Relaxed structures from a DFT study of gaseous SiCl(NH2); name: amidochlorosilicon

They can include metastable forms and fragments. An ion may have rearranged or come apart. Learned potentials proposed many of the starting structures.

The neutral form of SiCl(NH2) (1 Cl, 2 H, 1 N and 1 Si atoms, singlet), relaxed in ωB97X-D3(BJ):
5
pbc="F F F"
Si 0.995 -0.301 -0.699
Cl -0.514 -0.229 -2.159
N 0.037 0.092 0.651
H -0.955 0.275 0.633
H 0.437 0.163 1.574

The cation of SiCl(NH2) (1 Cl, 2 H, 1 N and 1 Si atoms, charge +1, doublet), relaxed in ωB97X-D3(BJ):
5
pbc="F F F"
Si 0.571 -0.465 -0.772
Cl -0.566 -0.15 -2.345
N 0.104 0.082 0.706
H -0.76 0.592 0.864
H 0.652 -0.058 1.547

The anion of SiCl(NH2) (1 Cl, 2 H, 1 N and 1 Si atoms, charge -1, doublet), relaxed in ωB97X-D3(BJ):
5
pbc="F F F"
Si 1.002 0.325 -0.815
Cl -0.632 -0.765 -2.026
N 0.222 0.288 0.804
H -0.656 0.793 0.862
H 0.063 -0.642 1.176
